Relaxed structures from a DFT study of interstitial Mn in Ge (Fd-3m)

They can include metastable forms and reference structures, such as a clean host or a free molecule. Learned potentials proposed many of the starting structures, and made any amorphous part.

A periodic cell (Ge256Mn, charge +2, net moment 5 μB), relaxed in HSE06:
257
Lattice="-11.372 11.372 11.372 11.372 -11.372 11.372 11.372 11.372 -11.372" pbc="T T T"
Ge 11.37 11.357 -8.531
Ge 9.946 9.944 -7.104
Ge 8.529 5.687 -5.689
Ge 14.215 5.686 -5.686
Ge 11.374 8.526 -5.688
Ge 8.527 11.37 -5.688
Ge 12.794 4.266 -4.264
Ge 9.955 7.103 -4.269
Ge 15.635 7.106 -4.264
Ge 7.106 9.949 -4.268
Ge 12.789 9.944 -4.261
Ge 9.94 12.784 -4.255
Ge 7.101 15.633 -4.261
Ge 4.263 18.478 -4.264
Ge 5.687 5.688 -2.858
Ge 8.54 8.535 -2.855
Ge 5.692 11.383 -2.855
Ge 8.53 2.845 -2.845
Ge 14.213 2.846 -2.842
Ge 11.374 5.687 -2.844
Ge 17.055 5.685 -2.844
Ge 2.844 14.218 -2.844
Ge 12.797 1.426 -1.417
Ge 18.476 1.423 -1.42
Ge 4.283 4.245 -1.44
Ge 9.956 4.261 -1.425
Ge 15.635 4.266 -1.422
Ge 7.13 7.092 -1.445
Ge 12.794 7.106 -1.422
Ge 9.954 9.949 -1.42
Ge 4.248 9.973 -1.445
Ge 7.106 12.797 -1.42
Ge 4.263 15.638 -1.422
Ge 1.422 18.478 -1.422
Ge 2.843 5.686 -0.054
Ge 5.757 8.6 -0.071
Ge 8.53 -0.002 0.002
Ge 14.213 0.001 0.003
Ge 5.696 2.833 -0.01
Ge 11.375 2.845 0.002
Ge 17.052 2.842 -0.001
Ge 8.543 5.688 -0.002
Ge 14.215 5.686 0
Ge 11.377 8.53 -0.001
Ge 2.845 11.387 -0.002
Ge 8.54 11.383 -0.006
Ge 0.002 14.218 0.002
Ge 5.687 14.22 -0.001
Ge 2.842 17.058 0
Ge 1.349 4.192 1.349
Ge 4.336 7.18 1.349
Ge 12.794 -1.421 1.423
Ge 18.474 -1.426 1.425
Ge 4.283 1.403 1.402
Ge 9.956 1.418 1.418
Ge 15.635 1.421 1.423
Ge 21.299 1.398 1.437
Ge 7.125 4.245 1.402
Ge 12.796 4.264 1.422
Ge 18.469 4.265 1.422
Ge 9.96 7.107 1.421
Ge 15.633 7.107 1.422
Ge 1.402 9.969 1.402
Ge 7.13 9.973 1.437
Ge 4.264 12.804 1.422
Ge 1.421 15.64 1.422
Ge -1.422 18.478 1.423
Ge 4.264 18.476 1.422
Ge 1.421 21.312 1.422
Ge 8.529 -2.846 2.844
Ge 14.215 -2.843 2.843
Ge 5.687 -0.015 2.845
Ge 11.374 -0.001 2.844
Ge 17.055 -0.001 2.842
Ge 2.843 2.789 2.843
Ge 8.543 2.841 2.845
Ge 14.215 2.843 2.843
Ge 19.886 2.841 2.841
Ge -0.054 5.686 2.843
Mn 2.843 5.686 2.844
Ge 5.739 5.686 2.843
Ge 11.379 5.686 2.843
Ge 17.051 5.686 2.843
Ge 8.543 8.531 2.841
Ge 2.842 8.583 2.843
Ge -0.002 11.387 2.845
Ge 5.687 11.386 2.841
Ge -2.844 14.218 2.844
Ge 2.843 14.222 2.843
Ge -0.001 17.058 2.843
Ge 2.842 19.894 2.843
Ge 7.13 1.398 4.249
Ge -1.445 9.974 4.249
Ge 4.264 -1.432 4.264
Ge 9.955 -1.426 4.261
Ge 15.635 -1.421 4.263
Ge 1.402 1.403 4.284
Ge 12.794 1.421 4.263
Ge 18.473 1.418 4.268
Ge -1.44 4.245 4.284
Ge 4.337 4.192 4.337
Ge 9.96 4.264 4.264
Ge 15.633 4.264 4.265
Ge 7.125 7.127 4.284
Ge 12.796 7.107 4.265
Ge 1.349 7.18 4.337
Ge 4.283 9.969 4.284
Ge 9.956 9.954 4.268
Ge 1.421 12.804 4.264
Ge 7.111 12.8 4.268
Ge -1.422 15.638 4.263
Ge 4.264 15.64 4.265
Ge -4.265 18.478 4.263
Ge 1.421 18.476 4.264
Ge 5.687 -2.849 5.687
Ge 11.374 -2.845 5.683
Ge 17.059 -2.842 5.681
Ge 2.845 -0.015 5.688
Ge 8.54 -0.012 5.692
Ge 14.216 0.001 5.683
Ge -0.011 2.833 5.696
Ge 11.377 2.842 5.687
Ge 17.054 2.845 5.684
Ge -2.858 5.688 5.688
Ge 2.842 5.686 5.74
Ge 8.543 5.684 5.688
Ge 14.215 5.686 5.686
Ge 5.696 8.539 5.696
Ge 11.375 8.527 5.684
Ge -2.855 11.384 5.692
Ge 2.84 11.387 5.688
Ge 8.53 11.374 5.684
Ge -0.002 14.22 5.687
Ge 5.683 14.218 5.684
Ge 5.757 2.772 5.757
Ge -0.072 8.6 5.757
Ge 7.102 -7.104 7.103
Ge 9.946 -4.261 7.101
Ge 15.636 -4.265 7.097
Ge 7.106 -1.425 7.106
Ge 12.789 -1.418 7.101
Ge 4.248 1.398 7.131
Ge 9.954 1.423 7.106
Ge 15.632 1.426 7.103
Ge 1.402 4.245 7.126
Ge 7.13 4.28 7.131
Ge 12.794 4.266 7.108
Ge -1.445 7.092 7.131
Ge 4.283 7.127 7.126
Ge 9.956 7.111 7.111
Ge -4.268 9.949 7.106
Ge 1.437 9.974 7.131
Ge 7.117 9.96 7.117
Ge -1.42 12.797 7.106
Ge 4.268 12.8 7.111
Ge -4.261 15.633 7.101
Ge 11.37 -5.688 8.515
Ge 2.844 -2.846 8.53
Ge 8.527 -2.845 8.527
Ge 14.217 -2.841 8.514
Ge 0.002 -0.002 8.531
Ge 5.692 -0.012 8.541
Ge 11.374 0.002 8.527
Ge -2.845 2.845 8.531
Ge 2.845 2.841 8.544
Ge 8.54 2.837 8.541
Ge -5.689 5.687 8.53
Ge -0.002 5.688 8.544
Ge 5.687 5.684 8.544
Ge 11.374 5.685 8.53
Ge -2.855 8.535 8.541
Ge 2.84 8.531 8.544
Ge 8.53 8.527 8.531
Ge 14.213 8.526 8.528
Ge -5.689 11.37 8.527
Ge -0.007 11.384 8.541
Ge 5.683 11.374 8.531
Ge 11.365 11.36 8.517
Ge 8.517 14.209 8.517
Ge 9.927 -7.092 9.928
Ge 7.101 -4.261 9.947
Ge 12.774 -4.245 9.932
Ge 9.94 -1.412 9.941
Ge 12.789 1.428 9.947
Ge -7.104 9.944 9.947
Ge -4.255 12.784 9.941
Ge 4.26 -1.426 9.955
Ge 1.417 1.418 9.957
Ge 7.106 1.423 9.954
Ge -1.426 4.261 9.957
Ge 4.264 4.264 9.961
Ge 9.955 4.268 9.955
Ge -4.27 7.103 9.955
Ge 1.421 7.107 9.961
Ge 7.111 7.111 9.957
Ge -1.42 9.949 9.954
Ge 9.952 9.947 9.952
Ge 4.268 9.954 9.957
Ge 11.3 -8.6 11.301
Ge 8.514 -5.688 11.37
Ge 5.682 -2.845 11.374
Ge 11.361 -2.833 11.362
Ge 2.844 -0.001 11.375
Ge 8.527 0.002 11.374
Ge 0.002 2.845 11.375
Ge 5.687 2.842 11.378
Ge -2.844 5.687 11.375
Ge 2.842 5.686 11.379
Ge 8.529 5.685 11.375
Ge -5.689 8.526 11.374
Ge -0.002 8.53 11.378
Ge 5.683 8.527 11.375
Ge 11.37 8.524 11.371
Ge -8.532 11.357 11.37
Ge 8.517 11.36 11.366
Ge 9.932 -4.245 12.774
Ge 1.422 -1.421 12.795
Ge 7.101 -1.418 12.79
Ge -1.417 1.426 12.797
Ge 4.263 1.421 12.795
Ge 9.946 1.428 12.79
Ge -4.265 4.266 12.795
Ge 1.421 4.264 12.797
Ge 7.107 4.266 12.795
Ge -1.422 7.106 12.795
Ge 4.264 7.107 12.797
Ge -4.261 9.944 12.79
Ge 2.843 -2.843 14.215
Ge 8.514 -2.841 14.217
Ge 0.002 0.001 14.214
Ge 5.683 0.001 14.216
Ge -2.843 2.846 14.214
Ge 2.843 2.843 14.215
Ge -5.686 5.686 14.215
Ge -0.001 5.686 14.215
Ge 5.686 5.686 14.215
Ge 8.528 8.526 14.214
Ge 7.097 -4.265 15.637
Ge 4.263 -1.421 15.635
Ge 1.422 1.421 15.635
Ge 7.102 1.426 15.633
Ge -1.422 4.266 15.635
Ge 4.264 4.264 15.633
Ge -4.265 7.106 15.635
Ge 1.421 7.107 15.633
Ge 5.68 -2.842 17.059
Ge 2.841 -0.001 17.055
Ge -0.002 2.842 17.053
Ge 5.683 2.845 17.055
Ge -2.844 5.685 17.055
Ge 2.843 5.686 17.051
Ge 1.425 -1.426 18.475
Ge -1.421 1.423 18.476
Ge 4.268 1.418 18.473
Ge 1.421 4.264 18.469
Ge 2.84 2.841 19.887
Ge 1.437 1.398 21.299

A periodic cell (Ge256Mn, charge +1, net moment 4 μB), relaxed in HSE06:
257
Lattice="-11.372 11.372 11.372 11.372 -11.372 11.372 11.372 11.372 -11.372" pbc="T T T"
Ge 12.779 9.958 -9.958
Ge 12.822 7.14 -7.137
Ge 9.928 9.974 -7.126
Ge 8.526 5.683 -5.683
Mn 11.396 5.711 -5.711
Ge 14.296 5.672 -5.672
Ge 11.358 8.615 -5.672
Ge 8.523 11.387 -5.687
Ge 7.107 4.257 -4.257
Ge 7.089 9.969 -4.276
Ge 12.896 4.21 -4.211
Ge 9.898 7.212 -4.213
Ge 2.84 2.842 -2.842
Ge 8.523 2.837 -2.837
Ge 14.271 2.779 -2.779
Ge 5.679 5.685 -2.846
Ge 11.369 5.683 -2.841
Ge 8.465 8.585 -2.78
Ge 5.676 11.382 -2.84
Ge 7.101 1.416 -1.416
Ge 12.779 1.398 -1.398
Ge 18.482 1.423 -1.423
Ge 4.262 4.261 -1.421
Ge 9.942 4.257 -1.422
Ge 15.655 4.276 -1.403
Ge 1.421 7.107 -1.421
Ge 7.084 7.094 -1.399
Ge 12.797 7.112 -1.422
Ge 4.262 9.95 -1.423
Ge 9.961 9.969 -1.404
Ge 7.108 12.797 -1.423
Ge 4.268 15.634 -1.43
Ge 2.844 0.002 -0.002
Ge 8.528 -0.001 0.002
Ge 14.218 -0.012 0.012
Ge 19.903 0.002 -0.002
Ge 0.001 2.847 -0.002
Ge 5.684 2.843 0.001
Ge 11.371 2.846 0.007
Ge 17.067 2.84 0.009
Ge 2.843 5.687 -0.001
Ge 8.531 5.685 0.006
Ge 14.212 5.687 0.005
Ge 0 8.529 0.001
Ge 5.674 8.533 0.012
Ge 11.372 8.527 0.005
Ge 2.841 11.371 -0.002
Ge 8.525 11.382 0.009
Ge 5.687 14.218 -0.002
Ge 2.846 17.056 -0.012
Ge 7.107 -1.423 1.423
Ge 12.792 -1.428 1.428
Ge 18.473 -1.415 1.415
Ge 4.262 1.422 1.423
Ge 9.947 1.421 1.423
Ge 15.635 1.423 1.424
Ge 1.422 4.266 1.42
Ge 7.106 4.261 1.423
Ge 12.793 4.265 1.426
Ge -1.419 7.108 1.423
Ge 4.258 7.106 1.428
Ge 9.95 7.108 1.426
Ge 1.423 9.949 1.421
Ge 7.108 9.95 1.424
Ge 4.27 12.788 1.415
Ge 1.438 15.615 1.399
Ge 4.272 18.465 1.414
Ge 2.871 -2.814 2.814
Ge 8.531 -2.842 2.842
Ge 14.214 -2.847 2.847
Ge 19.892 -2.837 2.837
Ge -0.002 0.013 2.839
Ge 5.687 0.002 2.842
Ge 11.372 0.001 2.843
Ge 17.056 0.002 2.844
Ge -2.843 2.847 2.845
Ge 2.843 2.846 2.842
Ge 8.527 2.842 2.845
Ge 14.215 2.843 2.845
Ge 0.001 5.686 2.843
Ge 5.686 5.687 2.843
Ge 11.37 5.684 2.846
Ge -2.844 8.527 2.843
Ge 2.838 8.528 2.847
Ge 8.528 8.53 2.845
Ge 14.21 8.525 2.844
Ge 0 11.367 2.845
Ge 5.687 11.371 2.844
Ge 2.848 14.206 2.837
Ge -0.014 17.044 2.761
Ge -1.476 15.583 4.161
Ge 4.286 15.615 4.247
Ge 7.113 -4.265 4.265
Ge 12.792 -4.267 4.267
Ge 18.479 -4.26 4.26
Ge 4.272 -1.414 4.279
Ge 9.951 -1.42 4.264
Ge 15.635 -1.421 4.262
Ge 1.421 1.427 4.265
Ge 7.106 1.421 4.267
Ge 12.793 1.421 4.264
Ge 18.472 1.431 4.263
Ge -1.421 4.267 4.264
Ge 4.265 4.266 4.264
Ge 9.948 4.263 4.266
Ge 15.634 4.268 4.264
Ge -4.265 7.108 4.265
Ge 1.419 7.106 4.267
Ge 7.107 7.107 4.264
Ge 12.791 7.106 4.266
Ge -1.422 9.946 4.265
Ge 4.264 9.949 4.262
Ge 9.953 9.949 4.264
Ge 1.425 12.794 4.26
Ge 7.116 12.787 4.263
Ge 8.533 -5.686 5.686
Ge 14.211 -5.688 5.688
Ge 5.698 -2.839 5.688
Ge 11.372 -2.843 5.684
Ge 17.052 -2.845 5.685
Ge 2.846 0.013 5.688
Ge 8.532 0.002 5.685
Ge 14.214 0 5.685
Ge -0.001 2.848 5.686
Ge 5.688 2.847 5.685
Ge 11.373 2.844 5.685
Ge 17.054 2.849 5.686
Ge -2.843 5.687 5.685
Ge 2.843 5.686 5.684
Ge 8.529 5.687 5.685
Ge 14.214 5.688 5.686
Ge -5.686 8.529 5.685
Ge -0.002 8.526 5.688
Ge 5.685 8.529 5.685
Ge 11.373 8.529 5.686
Ge -2.841 11.366 5.687
Ge 2.84 11.367 5.685
Ge 8.534 11.369 5.686
Ge -0.003 14.213 5.689
Ge 5.7 14.21 5.685
Ge 7.113 -7.107 7.108
Ge 12.792 -7.109 7.109
Ge 9.952 -4.264 7.106
Ge 15.631 -4.264 7.107
Ge 4.286 -4.247 7.128
Ge 1.439 -1.398 7.129
Ge 7.115 -1.417 7.11
Ge 12.793 -1.423 7.104
Ge -1.422 1.428 7.108
Ge 4.268 1.43 7.11
Ge 9.952 1.423 7.106
Ge 15.632 1.426 7.104
Ge -4.264 4.266 7.105
Ge 1.421 4.267 7.106
Ge 7.108 4.267 7.106
Ge 12.793 4.266 7.105
Ge -7.107 7.108 7.107
Ge -1.424 7.106 7.109
Ge 4.262 7.108 7.104
Ge 9.951 7.108 7.105
Ge -4.266 9.949 7.111
Ge 1.421 9.946 7.107
Ge 7.111 9.946 7.104
Ge -7.11 12.793 7.111
Ge -1.43 12.794 7.115
Ge 4.283 12.775 7.096
Ge 8.532 -8.529 8.529
Ge 5.7 -5.685 8.534
Ge 11.372 -5.685 8.528
Ge 2.848 -2.837 8.538
Ge 8.532 -2.845 8.528
Ge 14.212 -2.842 8.529
Ge 0 0.015 8.535
Ge 5.687 0.002 8.526
Ge 11.372 -0.003 8.524
Ge -2.844 2.847 8.529
Ge 2.84 2.847 8.528
Ge 8.528 2.843 8.525
Ge 14.212 2.844 8.526
Ge -5.685 5.687 8.526
Ge 0.001 5.687 8.528
Ge 5.682 5.686 8.524
Ge 11.371 5.686 8.525
Ge -2.845 8.527 8.53
Ge 2.843 8.527 8.529
Ge 8.529 8.527 8.526
Ge -5.688 11.371 8.529
Ge -0.001 11.366 8.526
Ge 5.695 11.363 8.533
Ge 9.951 -7.105 9.949
Ge 9.954 -1.426 9.946
Ge 7.108 1.423 9.948
Ge 12.795 1.415 9.942
Ge -1.42 4.266 9.949
Ge 4.26 4.269 9.946
Ge 9.95 4.265 9.944
Ge 7.1 7.109 9.942
Ge 12.793 7.107 9.945
Ge 4.263 9.948 9.95
Ge 9.947 9.955 9.942
Ge 12.79 -9.951 9.951
Ge 7.115 -4.263 9.957
Ge 4.27 -1.415 9.956
Ge 1.423 1.431 9.958
Ge -4.266 7.105 9.951
Ge 1.421 7.108 9.951
Ge -7.11 9.949 9.95
Ge -1.425 9.949 9.951
Ge 8.534 -5.686 11.375
Ge 5.687 -2.844 11.373
Ge 2.841 0.002 11.373
Ge 8.525 -0.009 11.362
Ge -0.001 2.849 11.375
Ge 5.676 2.84 11.363
Ge 11.372 2.838 11.357
Ge -2.84 5.687 11.37
Ge 2.842 5.687 11.373
Ge 8.523 5.687 11.358
Ge -5.685 8.531 11.37
Ge 0 8.529 11.371
Ge 5.684 8.528 11.37
Ge 11.37 8.533 11.36
Ge 9.947 -9.942 12.789
Ge 7.111 -7.103 12.798
Ge 4.264 -4.262 12.795
Ge 1.423 -1.421 12.795
Ge 7.108 -1.424 12.794
Ge -1.418 1.426 12.798
Ge 4.261 1.423 12.794
Ge 9.961 1.403 12.775
Ge -4.257 4.262 12.789
Ge 1.421 4.268 12.795
Ge 7.089 4.276 12.775
Ge -1.421 7.108 12.793
Ge 4.263 7.11 12.793
Ge 9.929 7.125 12.772
Ge 5.685 -5.685 14.215
Ge 0 0 14.215
Ge 5.674 -0.012 14.211
Ge -2.84 2.844 14.217
Ge 2.84 2.843 14.215
Ge 8.465 2.779 14.158
Ge -5.674 5.684 14.212
Ge 0 5.688 14.215
Ge 5.68 5.687 14.218
Ge 4.258 -1.428 15.638
Ge 1.421 1.421 15.637
Ge -1.42 4.266 15.636
Ge 4.259 4.265 15.637
Ge 7.084 1.398 15.65
Ge 2.843 0.001 17.057
Ge 0 2.844 17.057
Ge 5.679 2.846 17.059
Ge 1.422 -1.42 18.479
Ge -1.421 1.423 18.477
Ge 2.843 -2.842 19.898
Ge 0 0.002 19.897

A periodic cell (Ge256Mn, charge +2, net moment 5 μB), relaxed in r2SCAN:
257
Lattice="-11.3521 11.3521 11.3521 11.3521 -11.3521 11.3521 11.3521 11.3521 -11.3521" pbc="T T T"
Ge 11.349 11.337 -8.516
Ge 9.928 9.926 -7.091
Ge 8.514 5.677 -5.678
Ge 14.189 5.676 -5.675
Ge 11.353 8.51 -5.677
Ge 8.511 11.35 -5.678
Ge 12.771 4.258 -4.257
Ge 9.936 7.09 -4.26
Ge 15.607 7.094 -4.257
Ge 7.092 9.931 -4.26
Ge 12.766 9.926 -4.253
Ge 7.088 15.605 -4.253
Ge 4.255 18.445 -4.257
Ge 9.922 12.761 -4.247
Ge 5.677 5.678 -2.852
Ge 8.515 2.84 -2.84
Ge 14.188 2.84 -2.837
Ge 11.354 5.677 -2.838
Ge 17.025 5.675 -2.838
Ge 8.523 8.519 -2.848
Ge 14.19 8.511 -2.837
Ge 5.681 11.362 -2.848
Ge 2.838 14.192 -2.838
Ge 5.672 17.029 -2.837
Ge 2.836 19.863 -2.838
Ge 12.774 1.422 -1.415
Ge 18.443 1.42 -1.417
Ge 4.275 4.238 -1.436
Ge 9.938 4.253 -1.422
Ge 15.607 4.258 -1.419
Ge 7.114 7.079 -1.439
Ge 12.771 7.093 -1.419
Ge 9.935 9.931 -1.417
Ge 4.241 9.953 -1.439
Ge 7.092 12.774 -1.417
Ge 4.255 15.61 -1.419
Ge 1.419 18.446 -1.419
Ge 2.837 5.676 -0.052
Ge 5.738 8.577 -0.063
Ge 8.515 -0.002 0.002
Ge 14.188 0 0.003
Ge 5.685 2.827 -0.01
Ge 11.354 2.839 0.002
Ge 17.022 2.837 -0.001
Ge 8.527 5.678 -0.002
Ge 14.189 5.676 0
Ge 11.356 8.515 -0.001
Ge 2.839 11.366 -0.002
Ge 8.523 11.362 -0.006
Ge 0 14.193 0.002
Ge 5.676 14.195 -0.001
Ge 2.837 17.028 0
Ge 12.771 -1.419 1.42
Ge 18.442 -1.423 1.424
Ge 4.275 1.401 1.401
Ge 9.938 1.415 1.416
Ge 15.607 1.419 1.421
Ge 21.264 1.398 1.435
Ge 1.355 4.194 1.357
Ge 7.111 4.238 1.401
Ge 12.773 4.256 1.419
Ge 18.436 4.257 1.42
Ge 9.942 7.094 1.42
Ge 15.605 7.095 1.419
Ge 4.318 7.157 1.357
Ge 1.399 9.95 1.401
Ge 7.114 9.953 1.435
Ge 4.256 12.781 1.42
Ge 1.418 15.612 1.419
Ge -1.42 18.446 1.421
Ge 4.256 18.444 1.419
Ge 1.418 21.275 1.42
Ge 8.514 -2.841 2.839
Ge 14.189 -2.838 2.838
Ge 5.677 -0.015 2.84
Ge 11.354 -0.001 2.839
Ge 17.025 -0.001 2.837
Ge 2.837 2.785 2.838
Ge 8.527 2.836 2.84
Ge 14.189 2.837 2.838
Ge 19.851 2.836 2.836
Ge -0.054 5.676 2.838
Mn 2.836 5.676 2.839
Ge 5.727 5.676 2.838
Ge 11.358 5.676 2.838
Ge 17.02 5.676 2.838
Ge 8.527 8.516 2.836
Ge 2.837 8.566 2.838
Ge -0.003 11.366 2.84
Ge 5.677 11.366 2.836
Ge -2.84 14.192 2.839
Ge 2.837 14.196 2.838
Ge -0.001 17.028 2.838
Ge 2.837 19.859 2.838
Ge 7.114 1.398 4.242
Ge -1.441 9.953 4.242
Ge 4.256 -1.429 4.257
Ge 9.936 -1.423 4.253
Ge 15.607 -1.419 4.256
Ge 1.399 1.401 4.276
Ge 12.771 1.419 4.256
Ge 18.44 1.415 4.261
Ge -1.438 4.238 4.276
Ge 4.318 4.194 4.32
Ge 9.942 4.257 4.257
Ge 15.605 4.256 4.258
Ge 7.111 7.113 4.276
Ge 12.773 7.095 4.258
Ge 1.355 7.157 4.32
Ge 9.938 9.936 4.261
Ge 4.275 9.95 4.276
Ge 1.418 12.781 4.257
Ge 7.098 12.777 4.261
Ge -1.42 15.61 4.256
Ge 4.256 15.612 4.258
Ge -4.258 18.445 4.256
Ge 1.418 18.444 4.258
Ge 5.676 -2.844 5.677
Ge 11.353 -2.84 5.673
Ge 17.028 -2.837 5.671
Ge 2.839 -0.015 5.678
Ge 8.523 -0.011 5.682
Ge 14.19 0 5.674
Ge -0.012 2.827 5.687
Ge 5.739 2.774 5.74
Ge 11.356 2.837 5.678
Ge 17.024 2.839 5.675
Ge -2.853 5.678 5.678
Ge 2.837 5.676 5.729
Ge 8.527 5.674 5.678
Ge 14.189 5.676 5.677
Ge 5.685 8.524 5.687
Ge 11.354 8.512 5.675
Ge -0.065 8.577 5.74
Ge -2.849 11.362 5.682
Ge 2.835 11.366 5.678
Ge 8.515 11.354 5.675
Ge -0.002 14.195 5.678
Ge 5.673 14.193 5.675
Ge 7.09 -7.091 7.092
Ge 9.928 -4.254 7.089
Ge 15.608 -4.258 7.086
Ge 7.092 -1.422 7.094
Ge 12.766 -1.416 7.089
Ge 4.241 1.398 7.116
Ge 9.935 1.42 7.094
Ge 15.604 1.422 7.092
Ge 1.399 4.238 7.113
Ge 7.114 4.272 7.116
Ge 12.771 4.258 7.096
Ge -1.441 7.079 7.116
Ge 4.275 7.113 7.113
Ge 9.938 7.099 7.099
Ge -4.261 9.931 7.094
Ge 7.104 9.943 7.105
Ge 1.433 9.953 7.116
Ge -1.418 12.774 7.094
Ge 4.26 12.777 7.099
Ge -4.254 15.605 7.089
Ge 11.349 -5.679 8.5
Ge 8.511 -2.84 8.512
Ge 14.191 -2.837 8.5
Ge 0.001 -0.002 8.516
Ge 5.681 -0.011 8.525
Ge 11.353 0.002 8.512
Ge -2.841 2.84 8.516
Ge 2.839 2.836 8.528
Ge 8.523 2.832 8.524
Ge -0.003 5.678 8.529
Ge 5.677 5.674 8.529
Ge 11.354 5.675 8.515
Ge -2.849 8.519 8.524
Ge 2.835 8.516 8.529
Ge 8.515 8.512 8.516
Ge -5.679 11.35 8.512
Ge 11.345 11.342 8.504
Ge -0.007 11.362 8.524
Ge 5.673 11.354 8.516
Ge 8.503 14.184 8.504
Ge 9.911 -7.08 9.913
Ge 7.088 -4.253 9.93
Ge 12.751 -4.239 9.916
Ge 4.252 -1.423 9.937
Ge 9.922 -1.41 9.924
Ge 1.414 1.415 9.94
Ge 7.092 1.42 9.937
Ge 12.766 1.425 9.93
Ge -1.424 4.253 9.94
Ge 4.256 4.257 9.943
Ge 9.936 4.261 9.937
Ge -4.262 7.091 9.937
Ge 1.418 7.094 9.943
Ge 7.098 7.099 9.94
Ge -7.092 9.926 9.93
Ge -1.418 9.931 9.936
Ge 4.26 9.936 9.94
Ge 9.934 9.93 9.935
Ge -4.248 12.761 9.924
Ge 11.287 -8.578 11.289
Ge 11.34 -2.828 11.342
Ge 8.503 11.342 11.347
Ge 8.499 -5.678 11.351
Ge 5.672 -2.84 11.354
Ge 2.838 -0.001 11.355
Ge 8.511 0.002 11.354
Ge 0 2.839 11.356
Ge 5.676 2.837 11.358
Ge -2.84 5.677 11.355
Ge 2.837 5.676 11.359
Ge 8.514 5.675 11.355
Ge -5.679 8.51 11.354
Ge -0.002 8.515 11.358
Ge 5.673 8.512 11.356
Ge 11.35 8.508 11.351
Ge -8.517 11.337 11.351
Ge 9.914 -4.239 12.753
Ge 1.419 -1.419 12.773
Ge 7.088 -1.416 12.768
Ge -1.416 1.422 12.776
Ge 4.255 1.419 12.773
Ge 9.928 1.425 12.768
Ge -4.258 4.258 12.773
Ge 1.418 4.256 12.775
Ge 7.094 4.258 12.772
Ge -1.42 7.093 12.772
Ge 4.256 7.095 12.775
Ge -4.254 9.926 12.768
Ge 2.837 -2.838 14.19
Ge 8.499 -2.837 14.193
Ge 0.001 0 14.19
Ge 5.672 0 14.191
Ge -2.838 2.84 14.189
Ge 2.837 2.837 14.19
Ge -5.677 5.676 14.19
Ge -0.001 5.676 14.19
Ge 5.675 5.676 14.19
Ge 8.512 8.511 14.19
Ge 7.084 -4.258 15.609
Ge 4.255 -1.419 15.608
Ge 1.419 1.419 15.608
Ge 7.09 1.422 15.605
Ge -1.42 4.258 15.608
Ge 4.256 4.256 15.606
Ge -4.258 7.094 15.608
Ge 1.418 7.095 15.606
Ge 5.67 -2.837 17.03
Ge 2.836 -0.001 17.026
Ge -0.002 2.837 17.023
Ge 5.673 2.839 17.025
Ge -2.84 5.675 17.026
Ge 2.837 5.676 17.022
Ge 1.422 -1.423 18.444
Ge -1.418 1.42 18.444
Ge 4.26 1.415 18.441
Ge 1.418 4.257 18.438
Ge 2.835 2.836 19.852
Ge 1.433 1.398 21.265
